Relaxed structures: Ama2 Sr2SnS4(100) on I4/mcm Ba3SiO5(112)

2 cells of Sr2SnS4(100) on 1 of Ba3SiO5(112), with [001] along [11-1]; the film is strained by +4.6% and −0.7% in the plane and −2.0% along its normal. The learned potential PET-MAD placed the film on the substrate, for up to three pairs of terminations. DFT then relaxed up to 6 Å on each side of the interface, with the rest of the substrate held and the rest of the film rigid, and the same atoms of each slab alone.

The interface (30 Ba, 50 O, 32 S, 10 Si, 8 Sn and 16 Sr atoms), relaxed in r2SCAN+rVV10:
146
Lattice="7.6082 0 0 0 10.2555 0 0 0 51.84" pbc="T T F"
Ba 6.885 0.659 6.765
Ba 4.019 5.112 6.922
O 4.858 2.615 6.961
Ba 0.96 7.552 7.904
O 6.074 8.958 7.87
O 6.083 6.344 8.018
O 3.689 7.572 8.038
O 1.148 0.052 8.224
O 1.861 5.057 8.18
Si 5.233 2.584 8.54
Si 5.267 7.684 8.47
O 6.857 2.461 8.724
Ba 1.876 2.54 8.807
O 4.534 1.314 9.299
O 4.634 3.926 9.268
O 5.251 7.791 10.114
Ba 3.133 9.604 10.16
Ba 6.911 5.059 10.306
Ba 3.138 5.839 10.377
Ba 6.909 10.253 10.383
O 0.89 7.673 10.546
O 1.75 1.252 11.503
O 1.756 3.869 11.499
Ba 4.349 2.553 11.727
O 7.036 2.576 11.913
O 4.848 0 12.194
Si 1.044 2.564 12.194
O 4.848 5.128 12.194
Si 1.044 7.692 12.194
O 2.656 7.692 12.502
Ba 5.32 7.692 12.711
O 0.318 6.378 12.857
O 0.318 9.005 12.857
O 1.203 2.564 13.828
Ba 2.772 0 14.089
Ba 6.576 0.7 14.089
Ba 6.576 4.428 14.089
Ba 2.772 5.128 14.089
O 4.342 2.564 14.349
O 5.227 6.378 15.319
O 5.227 9.005 15.319
Ba 0.225 7.692 15.466
O 2.888 7.692 15.675
O 0.696 0 15.983
Si 4.5 2.564 15.983
O 0.696 5.128 15.983
Si 4.5 7.692 15.983
O 6.112 2.564 16.29
Ba 1.168 2.564 16.499
O 3.773 1.25 16.646
O 3.773 3.877 16.646
O 4.659 7.692 17.616
Ba 6.228 0 17.877
Ba 6.228 5.128 17.877
Ba 2.424 5.827 17.877
Ba 2.424 9.556 17.877
O 0.19 7.692 18.137
O 1.075 1.25 19.108
O 1.075 3.877 19.108
Ba 3.681 2.564 19.254
O 6.344 2.564 19.463
Si 0.349 2.56 19.779
O 4.181 5.154 19.758
Si 0.344 7.7 19.778
O 4.137 10.247 19.759
O 1.954 7.723 20.085
Ba 4.63 7.702 20.311
O 7.199 8.998 20.441
O 7.257 6.381 20.46
O 0.509 2.575 21.419
Ba 5.961 4.446 21.646
Ba 2.112 5.104 21.57
Ba 5.787 0.73 21.65
Ba 1.996 10.237 21.67
O 3.79 2.729 21.79
O 4.664 6.405 22.838
O 4.275 8.98 22.999
Ba 7.18 7.828 23.172
O 2.161 7.277 23.306
O 7.439 0.027 23.405
Si 3.685 2.673 23.422
Si 3.749 7.544 23.599
O 2.856 1.336 23.834
O 2.94 4.036 23.923
O 5.24 2.562 23.967
O 7.472 5.027 23.966
Ba 0.433 2.273 24.244
Ba 5.326 5.012 25.187
O 3.996 7.413 25.221
Ba 4.521 0.048 25.331
Sr 1.737 5.723 25.266
S 7.156 7.903 26.45
S 3.139 2.894 26.771
S 6.129 0.873 28.102
S 6.47 4.636 28.273
S 2.276 5.927 28.277
Sn 1.074 8.018 28.288
S 2.815 9.687 28.261
Sn 4.829 2.897 28.448
Sr 4.895 7.303 28.379
Sr 1.221 1.901 28.806
S 7.295 8.1 30.27
S 3.588 2.804 30.499
Sr 4.782 0.07 30.736
Sr 0.784 5.301 30.769
S 7.259 2.466 31.335
S 3.483 7.589 31.319
S 2.817 0.735 33.254
Sn 1.098 2.414 33.255
Sr 4.96 3.329 33.257
S 2.28 4.537 33.255
S 6.621 5.863 33.254
Sn 4.902 7.542 33.255
Sr 1.156 8.457 33.257
S 6.084 9.665 33.255
S 7.267 2.456 35.178
S 3.463 7.584 35.178
Sr 4.618 0.12 35.703
Sr 0.814 5.248 35.703
S 3.466 2.916 36.226
S 7.27 8.044 36.226
S 6.082 0.829 38.153
Sr 1.147 2.061 38.152
Sn 4.892 2.951 38.155
S 6.598 4.643 38.153
S 2.278 5.957 38.153
Sr 4.951 7.189 38.152
Sn 1.088 8.078 38.155
S 2.794 9.771 38.153
S 3.462 2.919 40.08
S 7.266 8.046 40.08
Sr 4.63 0.144 40.621
Sr 0.865 5.228 40.651
S 7.272 2.523 41.069
S 3.541 7.569 41.09
Sr 4.884 3.683 42.632
Sr 1.247 8.264 42.936
S 6.23 9.658 42.992
S 2.567 0.826 43.128
S 6.667 5.969 43.096
Sn 4.953 7.596 43.054
Sn 0.832 2.553 43.199
S 2.143 4.568 43.287
S 6.635 2.487 44.8
S 3.52 7.866 44.946
Sr 4.641 0.328 45.077

The strained slab of Ama2 Sr2SnS4(100) alone (32 S, 8 Sn and 16 Sr atoms), relaxed in r2SCAN+rVV10:
56
Lattice="7.6082 0 0 0 10.2555 0 0 0 32" pbc="T T F"
Sr 0.851 5.032 6.602
S 7.362 7.745 6.758
S 2.866 2.89 6.902
S 5.981 0.81 8.399
Sn 4.661 2.814 8.513
S 6.396 4.543 8.578
Sn 1.189 8.018 8.648
S 2.908 9.65 8.594
S 2.459 5.95 8.696
Sr 5.091 7.35 8.754
Sr 1.113 1.67 9.073
S 3.493 2.837 10.635
S 7.385 8.06 10.614
Sr 4.73 0.133 11.05
Sr 0.85 5.207 11.071
S 7.266 2.427 11.641
S 3.532 7.588 11.62
S 2.856 0.721 13.541
Sn 1.138 2.399 13.542
Sr 5 3.314 13.544
S 2.32 4.523 13.543
S 6.66 5.848 13.541
Sn 4.942 7.527 13.542
Sr 1.196 8.442 13.544
S 6.124 9.65 13.543
S 7.307 2.441 15.465
S 3.503 7.569 15.465
Sr 4.658 0.105 15.99
Sr 0.854 5.233 15.99
S 3.506 2.902 16.514
S 7.31 8.029 16.514
S 6.122 0.815 18.44
Sr 1.187 2.046 18.44
Sn 4.931 2.936 18.442
S 6.638 4.629 18.44
S 2.318 5.942 18.44
Sr 4.991 7.174 18.44
Sn 1.127 8.064 18.442
S 2.834 9.756 18.44
S 3.502 2.904 20.367
S 7.306 8.031 20.367
Sr 4.67 0.129 20.909
Sr 0.905 5.213 20.938
S 7.312 2.508 21.356
S 3.581 7.554 21.378
Sr 4.924 3.669 22.919
Sr 1.287 8.249 23.224
Sn 4.993 7.581 23.341
S 6.27 9.644 23.279
S 2.606 0.811 23.415
S 6.707 5.955 23.384
Sn 0.871 2.539 23.486
S 2.182 4.553 23.574
S 6.675 2.472 25.087
S 3.56 7.851 25.233
Sr 4.681 0.313 25.364
